Relaxed structures from a DFT study of an adlayer of cod on Ir(211)

They can include metastable forms and reference structures, such as a clean host or a free molecule. Learned potentials proposed many of the starting structures, and made any amorphous part.

A slab (C8H12Ir72), relaxed in rev-vdW-DF2 with the first 36 atoms held:
92
Lattice="10.5678 0 0 -2.1136 10.3543 0 0 0 27.5" pbc="T T F"
Ir 9.511 0.863 6
Ir 7.397 2.589 6
Ir 5.284 4.314 6
Ir 3.17 6.04 6
Ir 1.057 7.766 6
Ir -1.057 9.492 6
Ir 3.523 0 6.788
Ir 1.409 1.726 6.788
Ir -0.705 3.451 6.788
Ir 7.75 5.177 6.788
Ir 5.636 6.903 6.788
Ir 3.523 8.629 6.788
Ir 5.988 0.863 7.575
Ir 3.875 2.589 7.575
Ir 1.761 4.314 7.575
Ir -0.352 6.04 7.575
Ir 8.102 7.766 7.575
Ir 5.988 9.492 7.575
Ir 0 0 8.363
Ir 8.454 1.726 8.363
Ir 6.341 3.451 8.363
Ir 4.227 5.177 8.363
Ir 2.114 6.903 8.363
Ir 0 8.629 8.363
Ir 2.466 0.863 9.151
Ir 0.352 2.589 9.151
Ir 8.806 4.314 9.151
Ir 6.693 6.04 9.151
Ir 4.579 7.766 9.151
Ir 2.466 9.492 9.151
Ir 7.045 0 9.938
Ir 4.932 1.726 9.938
Ir 2.818 3.451 9.938
Ir 0.705 5.177 9.938
Ir -1.409 6.903 9.938
Ir 7.045 8.629 9.938
Ir 9.498 0.846 10.719
Ir 7.385 2.57 10.713
Ir 5.268 4.292 10.716
Ir 3.15 6.017 10.723
Ir 1.039 7.745 10.718
Ir -1.07 9.473 10.714
Ir 5.618 6.879 11.449
Ir 3.505 8.608 11.45
Ir 1.391 1.706 11.459
Ir 9.852 3.431 11.462
Ir 7.735 5.152 11.452
Ir 1.389 10.335 11.455
Ir 5.996 9.5 12.248
Ir 5.99 0.875 12.256
Ir 3.855 2.611 12.284
Ir 1.761 4.322 12.328
Ir -0.325 6.031 12.287
Ir 8.111 7.767 12.251
Ir 8.454 1.725 13.146
Ir 6.337 3.454 13.143
Ir 4.231 5.185 13.107
Ir 2.12 6.912 13.131
Ir 0.008 8.624 13.138
Ir 8.454 10.345 13.148
Ir 2.457 0.829 13.778
Ir 0.345 2.545 13.772
Ir 8.769 4.304 13.764
Ir 6.671 6.028 13.77
Ir 4.575 7.755 13.77
Ir 2.458 9.467 13.772
Ir 4.906 1.616 14.482
Ir 9.061 6.866 14.483
Ir 6.981 8.557 14.5
Ir 4.874 10.275 14.501
Ir 2.822 3.414 14.584
Ir 0.623 5.112 14.591
H 3.557 6.348 15.909
H 4.756 4.159 16.199
H 0.119 2.428 16.393
C 3.678 4.273 16.377
C 0.006 4.549 16.606
H 9.482 4.654 16.589
C 3.01 3.058 16.734
C 0.716 5.79 16.655
H 0.053 6.67 16.668
H 3.69 2.198 16.83
C 3.365 5.692 16.78
C 0.39 3.193 17.15
C 2.016 6.073 17.39
H 4.142 5.976 17.518
H 2.06 7.163 17.542
C 1.808 2.906 17.649
H 1.795 1.857 17.984
H -0.293 2.997 18
H 1.927 5.636 18.4
H 2.002 3.504 18.558

A slab (C8H12Ir72), relaxed in rev-vdW-DF2 with the first 36 atoms held:
92
Lattice="10.5678 0 0 -2.1136 10.3543 0 0 0 27.5" pbc="T T F"
Ir 9.511 0.863 6
Ir 7.397 2.589 6
Ir 5.284 4.314 6
Ir 3.17 6.04 6
Ir 1.057 7.766 6
Ir -1.057 9.492 6
Ir 3.523 0 6.788
Ir 1.409 1.726 6.788
Ir -0.705 3.451 6.788
Ir 7.75 5.177 6.788
Ir 5.636 6.903 6.788
Ir 3.523 8.629 6.788
Ir 5.988 0.863 7.575
Ir 3.875 2.589 7.575
Ir 1.761 4.314 7.575
Ir -0.352 6.04 7.575
Ir 8.102 7.766 7.575
Ir 5.988 9.492 7.575
Ir 0 0 8.363
Ir 8.454 1.726 8.363
Ir 6.341 3.451 8.363
Ir 4.227 5.177 8.363
Ir 2.114 6.903 8.363
Ir 0 8.629 8.363
Ir 2.466 0.863 9.151
Ir 0.352 2.589 9.151
Ir 8.806 4.314 9.151
Ir 6.693 6.04 9.151
Ir 4.579 7.766 9.151
Ir 2.466 9.492 9.151
Ir 7.045 0 9.938
Ir 4.932 1.726 9.938
Ir 2.818 3.451 9.938
Ir 0.705 5.177 9.938
Ir -1.409 6.903 9.938
Ir 7.045 8.629 9.938
Ir 9.495 0.842 10.72
Ir 7.38 2.568 10.716
Ir 5.269 4.289 10.706
Ir 3.153 6.019 10.711
Ir 1.037 7.753 10.709
Ir -1.075 9.472 10.72
Ir 1.392 1.707 11.455
Ir 9.847 3.432 11.452
Ir 7.734 5.154 11.451
Ir 5.617 6.873 11.454
Ir 3.509 8.612 11.451
Ir 1.385 10.335 11.459
Ir 5.989 0.872 12.255
Ir 3.871 2.607 12.271
Ir 1.757 4.346 12.309
Ir -0.338 6.034 12.279
Ir 8.133 7.756 12.299
Ir 6.009 9.497 12.256
Ir 0.004 0.003 13.143
Ir 6.317 3.447 13.145
Ir 4.229 5.172 13.103
Ir 2.115 6.933 13.068
Ir 0.008 8.639 13.14
Ir 8.454 1.727 13.157
Ir 8.745 4.286 13.73
Ir 2.464 0.852 13.791
Ir 0.337 2.557 13.758
Ir 6.663 6.022 13.774
Ir 4.57 7.766 13.767
Ir 2.464 9.481 13.777
Ir 4.888 1.647 14.507
Ir 9.066 6.857 14.547
Ir 6.97 8.556 14.504
Ir 4.877 10.286 14.501
Ir 2.722 3.352 14.569
Ir 0.681 5.144 14.649
H 3.128 6.175 15.375
C 2.326 5.734 15.986
H 9.326 3.914 16.148
C -0.305 4.42 16.436
C 2.79 4.393 16.443
C -0.411 5.862 16.446
H 9.048 6.193 16.38
H 1.93 7.778 16.366
H 3.874 4.375 16.664
H 0.417 2.511 16.908
C 1.846 6.833 16.931
C 0.505 3.52 17.347
C 0.401 6.692 17.417
H -0.056 7.686 17.527
C 1.995 3.805 17.601
H 2.549 6.911 17.783
H 2.465 2.868 17.939
H -0.02 3.47 18.322
H 2.099 4.515 18.445
H 0.354 6.206 18.408

A slab (C8H12Ir72), relaxed in rev-vdW-DF2 with the first 36 atoms held:
92
Lattice="10.5678 0 0 -2.1136 10.3543 0 0 0 27.5" pbc="T T F"
Ir 9.511 0.863 6
Ir 7.397 2.589 6
Ir 5.284 4.314 6
Ir 3.17 6.04 6
Ir 1.057 7.766 6
Ir -1.057 9.492 6
Ir 3.523 0 6.788
Ir 1.409 1.726 6.788
Ir -0.705 3.451 6.788
Ir 7.75 5.177 6.788
Ir 5.636 6.903 6.788
Ir 3.523 8.629 6.788
Ir 5.988 0.863 7.575
Ir 3.875 2.589 7.575
Ir 1.761 4.314 7.575
Ir -0.352 6.04 7.575
Ir 8.102 7.766 7.575
Ir 5.988 9.492 7.575
Ir 0 0 8.363
Ir 8.454 1.726 8.363
Ir 6.341 3.451 8.363
Ir 4.227 5.177 8.363
Ir 2.114 6.903 8.363
Ir 0 8.629 8.363
Ir 2.466 0.863 9.151
Ir 0.352 2.589 9.151
Ir 8.806 4.314 9.151
Ir 6.693 6.04 9.151
Ir 4.579 7.766 9.151
Ir 2.466 9.492 9.151
Ir 7.045 0 9.938
Ir 4.932 1.726 9.938
Ir 2.818 3.451 9.938
Ir 0.705 5.177 9.938
Ir -1.409 6.903 9.938
Ir 7.045 8.629 9.938
Ir 9.499 0.841 10.713
Ir 7.386 2.569 10.715
Ir 5.267 4.296 10.72
Ir 3.155 6.021 10.713
Ir 1.043 7.744 10.716
Ir -1.072 9.472 10.719
Ir 3.507 8.611 11.447
Ir 1.406 1.691 11.486
Ir 9.852 3.43 11.455
Ir 7.737 5.156 11.454
Ir 5.614 6.879 11.457
Ir 1.389 10.333 11.47
Ir 5.982 0.88 12.277
Ir 3.897 2.594 12.289
Ir 1.776 4.315 12.251
Ir -0.341 6.046 12.257
Ir 8.106 7.78 12.257
Ir 5.97 9.515 12.284
Ir 10.561 0.003 13.132
Ir 8.465 1.743 13.131
Ir 6.338 3.46 13.093
Ir 4.227 5.177 13.142
Ir 2.119 6.885 13.148
Ir 0.007 8.619 13.141
Ir 2.446 0.854 13.79
Ir 0.331 2.6 13.775
Ir 8.802 4.313 13.78
Ir 6.697 6.03 13.78
Ir 4.567 7.74 13.774
Ir 2.475 9.416 13.756
Ir 0.652 5.124 14.502
Ir 9.101 6.836 14.502
Ir 6.986 8.546 14.5
Ir 4.943 10.268 14.54
Ir 4.879 1.658 14.631
Ir 2.756 3.425 14.572
H 2.374 0.617 15.692
H 6.855 3.087 15.811
C 3.334 1.165 16.083
C 5.968 2.599 16.233
H 7.208 0.839 16.294
C 6.11 1.168 16.397
C 2.867 2.526 16.503
H 5.146 4.505 16.514
H 1.754 9.501 16.534
H 1.819 2.516 16.856
C 3.903 0.12 17.053
C 5.182 3.564 17.091
C 5.353 0.4 17.469
C 3.756 3.211 17.538
H 3.752 9.802 17.67
H 3.241 0.037 17.936
H 3.265 4.143 17.861
H 5.791 3.788 17.991
H 5.391 0.984 18.405
H 3.786 2.562 18.434

A slab (C16H24Ir72), relaxed in rev-vdW-DF2 with the first 36 atoms held:
112
Lattice="10.5678 0 0 -2.1136 10.3543 0 0 0 27.5" pbc="T T F"
Ir 9.511 0.863 6
Ir 7.397 2.589 6
Ir 5.284 4.314 6
Ir 3.17 6.04 6
Ir 1.057 7.766 6
Ir -1.057 9.492 6
Ir 3.523 0 6.788
Ir 1.409 1.726 6.788
Ir -0.705 3.451 6.788
Ir 7.75 5.177 6.788
Ir 5.636 6.903 6.788
Ir 3.523 8.629 6.788
Ir 5.988 0.863 7.575
Ir 3.875 2.589 7.575
Ir 1.761 4.314 7.575
Ir -0.352 6.04 7.575
Ir 8.102 7.766 7.575
Ir 5.988 9.492 7.575
Ir 0 0 8.363
Ir 8.454 1.726 8.363
Ir 6.341 3.451 8.363
Ir 4.227 5.177 8.363
Ir 2.114 6.903 8.363
Ir 0 8.629 8.363
Ir 2.466 0.863 9.151
Ir 0.352 2.589 9.151
Ir 8.806 4.314 9.151
Ir 6.693 6.04 9.151
Ir 4.579 7.766 9.151
Ir 2.466 9.492 9.151
Ir 7.045 0 9.938
Ir 4.932 1.726 9.938
Ir 2.818 3.451 9.938
Ir 0.705 5.177 9.938
Ir -1.409 6.903 9.938
Ir 7.045 8.629 9.938
Ir 9.49 0.841 10.722
Ir 7.382 2.568 10.711
Ir 5.268 4.294 10.71
Ir 3.15 6.018 10.722
Ir 1.042 7.746 10.711
Ir -1.072 9.471 10.71
Ir 1.394 1.711 11.456
Ir 9.855 3.437 11.457
Ir 7.736 5.161 11.454
Ir 5.621 6.888 11.456
Ir 3.515 8.615 11.457
Ir 1.395 10.338 11.454
Ir 6.016 0.856 12.281
Ir 3.858 2.612 12.277
Ir 1.762 4.32 12.329
Ir -0.324 6.034 12.282
Ir 8.085 7.789 12.276
Ir 5.989 9.498 12.328
Ir 0.004 0.002 13.105
Ir 8.461 1.738 13.127
Ir 6.343 3.454 13.129
Ir 4.231 5.177 13.109
Ir 2.123 6.916 13.126
Ir 0.002 8.631 13.129
Ir 2.446 0.835 13.772
Ir 0.332 2.561 13.774
Ir 8.783 4.291 13.765
Ir 6.673 6.012 13.772
Ir 4.563 7.737 13.774
Ir 2.442 9.469 13.765
Ir 9.089 6.824 14.449
Ir 4.863 1.647 14.45
Ir 2.792 3.395 14.596
Ir 0.657 5.15 14.594
Ir 7.029 8.58 14.594
Ir 4.88 10.321 14.595
H 10.138 1.032 15.874
H 3.853 6.146 15.889
H -1.545 9.139 16.207
H 4.777 3.865 16.251
C 3.714 4.107 16.401
C 7.955 9.341 16.378
H 6.682 1.742 16.534
H 0.42 6.967 16.498
C 7.235 0.792 16.591
H -0.081 2.782 16.619
C 0.933 5.997 16.577
H 4.237 7.892 16.601
C 0.06 4.874 16.662
H -1.014 5.104 16.678
C 4.296 9.988 16.661
H 3.214 10.175 16.675
C 9.867 0.426 16.761
H 3.399 2.048 16.839
C 2.875 3.009 16.761
C 3.556 5.554 16.776
H 7.735 7.275 16.84
C 7.168 8.212 16.756
C 8.55 0.955 17.33
C 0.321 3.539 17.307
C 2.247 6.12 17.328
C 4.605 8.658 17.297
H 0.083 0.65 17.512
H 8.696 2.038 17.453
H 4.338 5.761 17.535
H 2.421 7.198 17.452
C 1.717 3.09 17.742
C 6.011 8.252 17.739
H 1.581 2.075 18.15
H 5.904 7.231 18.142
H -0.318 3.493 18.212
H 3.962 8.583 18.197
H 2.079 5.737 18.349
H 8.404 0.566 18.353
H 2.052 3.698 18.6
H 6.325 8.868 18.599

A slab (C16H24Ir72), relaxed in rev-vdW-DF2 with the first 36 atoms held:
112
Lattice="10.5678 0 0 -2.1136 10.3543 0 0 0 27.5" pbc="T T F"
Ir 9.511 0.863 6
Ir 7.397 2.589 6
Ir 5.284 4.314 6
Ir 3.17 6.04 6
Ir 1.057 7.766 6
Ir -1.057 9.492 6
Ir 3.523 0 6.788
Ir 1.409 1.726 6.788
Ir -0.705 3.451 6.788
Ir 7.75 5.177 6.788
Ir 5.636 6.903 6.788
Ir 3.523 8.629 6.788
Ir 5.988 0.863 7.575
Ir 3.875 2.589 7.575
Ir 1.761 4.314 7.575
Ir -0.352 6.04 7.575
Ir 8.102 7.766 7.575
Ir 5.988 9.492 7.575
Ir 0 0 8.363
Ir 8.454 1.726 8.363
Ir 6.341 3.451 8.363
Ir 4.227 5.177 8.363
Ir 2.114 6.903 8.363
Ir 0 8.629 8.363
Ir 2.466 0.863 9.151
Ir 0.352 2.589 9.151
Ir 8.806 4.314 9.151
Ir 6.693 6.04 9.151
Ir 4.579 7.766 9.151
Ir 2.466 9.492 9.151
Ir 7.045 0 9.938
Ir 4.932 1.726 9.938
Ir 2.818 3.451 9.938
Ir 0.705 5.177 9.938
Ir -1.409 6.903 9.938
Ir 7.045 8.629 9.938
Ir 9.494 0.839 10.717
Ir 7.39 2.567 10.703
Ir 5.268 4.295 10.709
Ir 3.152 6.021 10.697
Ir 1.038 7.742 10.712
Ir -1.081 9.467 10.725
Ir 3.511 8.609 11.446
Ir 1.396 10.337 11.448
Ir 1.399 1.712 11.452
Ir 9.85 3.43 11.458
Ir 7.741 5.167 11.458
Ir 5.623 6.885 11.46
Ir 5.982 0.873 12.276
Ir 3.911 2.589 12.306
Ir 1.776 4.32 12.267
Ir -0.365 6.061 12.285
Ir 8.101 7.786 12.33
Ir 5.999 9.5 12.327
Ir 0.012 0.013 13.128
Ir 8.467 1.731 13.131
Ir 6.373 3.449 13.06
Ir 4.22 5.182 13.094
Ir 2.11 6.888 13.132
Ir 0.008 8.639 13.114
Ir 2.443 9.434 13.726
Ir 2.448 0.849 13.758
Ir 0.346 2.569 13.786
Ir 8.801 4.29 13.778
Ir 6.689 6.01 13.764
Ir 4.547 7.736 13.764
Ir 0.673 5.076 14.483
Ir 4.856 10.287 14.511
Ir 2.751 3.365 14.564
Ir 9.156 6.855 14.588
Ir 6.98 8.571 14.606
Ir 4.898 1.71 14.676
H 5.521 4.285 15.306
H -0.52 9.693 15.937
C 5.194 3.458 15.956
H 0.567 7.458 16.209
H 1.798 10.093 16.233
H 7.265 3.437 16.396
C 3.797 3.76 16.392
H 6.44 5.945 16.446
C -0.506 7.62 16.383
H 4.091 10.136 16.439
C 4.289 0.735 16.503
C 5.733 0.81 16.52
H 3.627 4.843 16.546
C 6.396 8.061 16.639
H 5.309 8.206 16.647
C -1.239 6.443 16.735
C 7.166 9.267 16.655
H 6.557 10.181 16.658
H -0.617 5.538 16.806
C -0.757 9.043 16.803
C 6.333 3.199 16.942
H 2.31 1.209 16.995
C 6.735 6.701 17.199
C 3.302 1.442 17.413
C 8.475 9.498 17.39
H 0.117 0.236 17.519
C 6.434 1.762 17.46
H 7.492 1.477 17.571
C 3.362 2.964 17.61
H 0.014 9.273 17.565
C 8.147 6.377 17.687
H 6.26 3.912 17.785
H 2.369 3.301 17.951
H 8.103 5.343 18.066
H 6.051 6.534 18.056
H 3.341 0.949 18.406
H 4.065 3.213 18.43
H 8.359 9.092 18.41
H 5.974 1.662 18.46
H 8.383 7.001 18.567

A slab (C16H24Ir72), relaxed in rev-vdW-DF2 with the first 36 atoms held:
112
Lattice="10.5678 0 0 -2.1136 10.3543 0 0 0 27.5" pbc="T T F"
Ir 9.511 0.863 6
Ir 7.397 2.589 6
Ir 5.284 4.314 6
Ir 3.17 6.04 6
Ir 1.057 7.766 6
Ir -1.057 9.492 6
Ir 3.523 0 6.788
Ir 1.409 1.726 6.788
Ir -0.705 3.451 6.788
Ir 7.75 5.177 6.788
Ir 5.636 6.903 6.788
Ir 3.523 8.629 6.788
Ir 5.988 0.863 7.575
Ir 3.875 2.589 7.575
Ir 1.761 4.314 7.575
Ir -0.352 6.04 7.575
Ir 8.102 7.766 7.575
Ir 5.988 9.492 7.575
Ir 0 0 8.363
Ir 8.454 1.726 8.363
Ir 6.341 3.451 8.363
Ir 4.227 5.177 8.363
Ir 2.114 6.903 8.363
Ir 0 8.629 8.363
Ir 2.466 0.863 9.151
Ir 0.352 2.589 9.151
Ir 8.806 4.314 9.151
Ir 6.693 6.04 9.151
Ir 4.579 7.766 9.151
Ir 2.466 9.492 9.151
Ir 7.045 0 9.938
Ir 4.932 1.726 9.938
Ir 2.818 3.451 9.938
Ir 0.705 5.177 9.938
Ir -1.409 6.903 9.938
Ir 7.045 8.629 9.938
Ir 9.495 0.843 10.713
Ir 7.38 2.57 10.699
Ir 5.266 4.29 10.711
Ir 3.147 6.016 10.723
Ir 1.04 7.742 10.715
Ir -1.066 9.47 10.705
Ir 7.739 5.159 11.447
Ir 5.624 6.884 11.45
Ir 1.398 1.716 11.46
Ir 9.849 3.434 11.462
Ir 3.513 8.614 11.452
Ir 1.394 10.335 11.455
Ir 6.003 0.873 12.263
Ir 3.858 2.61 12.284
Ir 1.755 4.334 12.329
Ir -0.341 6.049 12.325
Ir 8.093 7.776 12.274
Ir 6.027 9.485 12.306
Ir 8.447 1.728 13.103
Ir 6.338 3.441 13.132
Ir 4.233 5.186 13.108
Ir 2.124 6.918 13.124
Ir 0.012 8.635 13.124
Ir -2.082 10.352 13.077
Ir 6.662 5.99 13.731
Ir 2.458 0.843 13.779
Ir 0.349 2.559 13.771
Ir 8.775 4.28 13.764
Ir 4.564 7.743 13.762
Ir 2.453 9.473 13.781
Ir 4.895 1.628 14.479
Ir 9.085 6.826 14.511
Ir 4.851 10.26 14.543
Ir 2.826 3.421 14.589
Ir 0.648 5.13 14.606
Ir 7.01 8.65 14.696
H 9.651 0.848 15.411
H 3.766 6.313 15.899
C 9.333 0.009 16.045
H 4.842 4.072 16.151
C 3.772 4.234 16.349
H 8.522 6.683 16.327
C 7.905 0.258 16.413
H 6.198 6.719 16.386
C 8.082 7.762 16.373
H 0.172 2.529 16.488
H 7.692 1.321 16.628
C 0.878 5.853 16.648
C 6.649 7.692 16.61
C 3.055 3.056 16.735
C 0.114 4.645 16.659
H -0.974 4.784 16.683
H 0.266 6.76 16.654
H -0.63 8.77 16.701
H 3.688 2.16 16.813
C 3.529 5.661 16.764
H 0.671 0.501 16.875
C -1.635 8.738 17.149
H 4.153 9.357 17.092
C 8.315 10.149 17.112
C 0.468 3.294 17.232
C 2.197 6.114 17.357
C 5.151 9.673 17.443
H 4.306 5.892 17.522
H 2.281 7.21 17.461
C 1.889 2.995 17.708
C 5.988 8.421 17.77
H 10.037 0.083 18.102
H 1.863 1.968 18.109
H -0.205 3.129 18.098
H -1.514 8.38 18.19
H 5.328 7.7 18.28
H 2.098 5.729 18.387
H 4.965 10.23 18.38
H 6.76 8.691 18.508
H 2.128 3.638 18.573

A slab (C16H24Ir72), relaxed in rev-vdW-DF2 with the first 36 atoms held:
112
Lattice="10.5678 0 0 -2.1136 10.3543 0 0 0 27.5" pbc="T T F"
Ir 9.511 0.863 6
Ir 7.397 2.589 6
Ir 5.284 4.314 6
Ir 3.17 6.04 6
Ir 1.057 7.766 6
Ir -1.057 9.492 6
Ir 3.523 0 6.788
Ir 1.409 1.726 6.788
Ir -0.705 3.451 6.788
Ir 7.75 5.177 6.788
Ir 5.636 6.903 6.788
Ir 3.523 8.629 6.788
Ir 5.988 0.863 7.575
Ir 3.875 2.589 7.575
Ir 1.761 4.314 7.575
Ir -0.352 6.04 7.575
Ir 8.102 7.766 7.575
Ir 5.988 9.492 7.575
Ir 0 0 8.363
Ir 8.454 1.726 8.363
Ir 6.341 3.451 8.363
Ir 4.227 5.177 8.363
Ir 2.114 6.903 8.363
Ir 0 8.629 8.363
Ir 2.466 0.863 9.151
Ir 0.352 2.589 9.151
Ir 8.806 4.314 9.151
Ir 6.693 6.04 9.151
Ir 4.579 7.766 9.151
Ir 2.466 9.492 9.151
Ir 7.045 0 9.938
Ir 4.932 1.726 9.938
Ir 2.818 3.451 9.938
Ir 0.705 5.177 9.938
Ir -1.409 6.903 9.938
Ir 7.045 8.629 9.938
Ir 9.49 0.843 10.71
Ir 7.374 2.564 10.726
Ir 5.263 4.294 10.714
Ir 3.157 6.022 10.707
Ir 1.044 7.747 10.718
Ir -1.073 9.475 10.709
Ir 1.395 1.709 11.449
Ir 5.622 6.891 11.445
Ir 9.833 3.446 11.473
Ir 7.736 5.162 11.458
Ir 3.508 8.61 11.462
Ir 1.401 10.344 11.459
Ir 1.767 4.324 12.245
Ir 5.993 0.875 12.337
Ir 3.901 2.584 12.289
Ir -0.351 6.068 12.286
Ir 8.121 7.763 12.28
Ir 5.984 9.501 12.305
Ir 0.008 0.014 13.13
Ir 8.46 1.729 13.106
Ir 6.342 3.467 13.13
Ir 4.22 5.174 13.13
Ir 2.113 6.894 13.138
Ir 0.01 8.631 13.088
Ir 2.437 0.857 13.761
Ir 0.349 2.567 13.762
Ir 8.804 4.309 13.76
Ir 6.629 6.026 13.753
Ir 4.564 7.726 13.774
Ir 2.451 9.464 13.772
Ir 2.734 3.425 14.479
Ir 7.001 8.562 14.493
Ir 4.848 1.671 14.604
Ir 0.682 5.086 14.572
Ir 4.911 10.295 14.596
Ir 9.126 6.842 14.67
H 8.53 4.298 15.709
H -0.155 8.91 15.816
H 7.65 2.75 15.991
C 8.961 5.27 16.141
H 8.893 0.559 16.337
C -0.535 7.983 16.265
H 2.046 9.403 16.313
H 8.155 9.01 16.369
C 7.81 0.696 16.454
H 3.045 1.29 16.544
C -0.192 4.945 16.508
H 1.464 7.391 16.52
C 8.611 8.001 16.503
C 4.133 1.142 16.586
C 4.905 2.336 16.687
H 4.31 3.263 16.678
H 6.918 5.509 16.706
C 4.961 9.853 16.733
H -0.074 3.887 16.808
H 5.593 8.959 16.816
C 7.511 2.113 16.878
C 0.534 7.323 17.112
C 2.338 10.12 17.107
C 7.904 5.676 17.176
C 6.171 2.472 17.512
H 8.308 2.404 17.593
C 0.386 5.867 17.564
C 7.993 7.149 17.595
C 3.726 9.711 17.606
H 6.245 3.53 17.805
H 6.988 7.524 17.843
H 3.636 8.637 17.845
H 1.382 5.503 17.865
H 1.634 9.929 17.941
H 0.689 7.956 18.008
H 7.971 5.009 18.056
H 6.035 1.915 18.454
H -0.249 5.802 18.47
H 8.602 7.262 18.51
H 3.936 10.205 18.571

A slab (C24H36Ir72), relaxed in rev-vdW-DF2 with the first 36 atoms held:
132
Lattice="10.5678 0 0 -2.1136 10.3543 0 0 0 27.5" pbc="T T F"
Ir 9.511 0.863 6
Ir 7.397 2.589 6
Ir 5.284 4.314 6
Ir 3.17 6.04 6
Ir 1.057 7.766 6
Ir -1.057 9.492 6
Ir 3.523 0 6.788
Ir 1.409 1.726 6.788
Ir -0.705 3.451 6.788
Ir 7.75 5.177 6.788
Ir 5.636 6.903 6.788
Ir 3.523 8.629 6.788
Ir 5.988 0.863 7.575
Ir 3.875 2.589 7.575
Ir 1.761 4.314 7.575
Ir -0.352 6.04 7.575
Ir 8.102 7.766 7.575
Ir 5.988 9.492 7.575
Ir 0 0 8.363
Ir 8.454 1.726 8.363
Ir 6.341 3.451 8.363
Ir 4.227 5.177 8.363
Ir 2.114 6.903 8.363
Ir 0 8.629 8.363
Ir 2.466 0.863 9.151
Ir 0.352 2.589 9.151
Ir 8.806 4.314 9.151
Ir 6.693 6.04 9.151
Ir 4.579 7.766 9.151
Ir 2.466 9.492 9.151
Ir 7.045 0 9.938
Ir 4.932 1.726 9.938
Ir 2.818 3.451 9.938
Ir 0.705 5.177 9.938
Ir -1.409 6.903 9.938
Ir 7.045 8.629 9.938
Ir 9.5 0.847 10.717
Ir 7.388 2.568 10.713
Ir 5.265 4.294 10.712
Ir 3.148 6.019 10.722
Ir 1.045 7.748 10.72
Ir -1.069 9.474 10.716
Ir 1.404 1.712 11.464
Ir 9.861 3.445 11.457
Ir 7.743 5.149 11.45
Ir 5.609 6.896 11.463
Ir 3.506 8.622 11.472
Ir 1.398 10.332 11.477
Ir 5.995 0.864 12.264
Ir 3.875 2.605 12.298
Ir 1.757 4.323 12.327
Ir -0.321 6.041 12.31
Ir 8.113 7.773 12.251
Ir 5.999 9.522 12.289
Ir 0.013 0.01 13.134
Ir 8.45 1.725 13.124
Ir 6.342 3.44 13.134
Ir 4.237 5.171 13.107
Ir 2.121 6.914 13.105
Ir 0.005 8.617 13.122
Ir 6.659 5.999 13.746
Ir 2.473 0.849 13.783
Ir 0.329 2.549 13.772
Ir 8.783 4.292 13.759
Ir 4.626 7.728 13.756
Ir 2.431 9.484 13.889
Ir 9.022 6.811 14.536
Ir 7.069 8.559 14.52
Ir 4.954 1.657 14.556
Ir 2.777 3.421 14.571
Ir 0.657 5.123 14.609
Ir 4.875 10.255 14.607
H 4.315 7.856 15.826
H 2.071 8.125 16.014
C 2.597 9.093 16.006
H 3.733 6.132 16.107
C 4.083 8.916 16.142
H 7.887 1.811 16.194
H 4.643 3.809 16.314
C 7.15 1.024 16.418
H -0.238 2.611 16.439
C 7.958 8.486 16.439
H -0.743 9.542 16.365
C 5.771 1.608 16.549
C 3.593 4.06 16.463
H 3.113 0.058 16.555
H 3.186 2.001 16.605
C -0.004 4.714 16.629
H 9.512 4.984 16.585
H 0.457 6.792 16.58
C 8.487 7.103 16.568
C 2.703 2.965 16.686
C 0.913 5.807 16.684
H 5.859 2.677 16.817
H 0.015 0.201 16.858
H 6.969 8.565 16.916
C 3.477 5.472 16.951
C -1.667 9.546 16.966
C 1.933 10.039 17.008
H 7.729 5.107 17.121
H 6.511 6.377 17.091
H -1.095 7.095 17.051
C 0.15 3.327 17.193
C 7.565 6.173 17.352
C 4.865 0.877 17.548
C 4.752 9.128 17.51
H 6.571 10.313 17.451
C 7.607 0.12 17.554
C 1.53 2.87 17.642
C 2.154 5.9 17.552
H 4.274 5.626 17.708
H 5.444 8.297 17.711
H 1.433 1.806 17.914
H 2.26 6.956 17.851
H 1.61 9.435 17.881
H 4.169 1.592 18.005
H -0.541 3.24 18.057
H 3.988 9.045 18.302
H 5.479 0.543 18.395
H 7.475 0.631 18.529
H 1.972 5.349 18.489
H -0.62 8.392 18.489
C -1.324 9.241 18.459
H 1.803 3.383 18.579
C 7.817 6.388 18.873
H -0.788 10.104 18.889
H 8.894 6.208 19.051
C 8.029 8.926 19.291
H 7.277 5.607 19.431
C 7.419 7.736 19.433
H 7.559 9.784 19.786
H 6.507 7.73 20.041
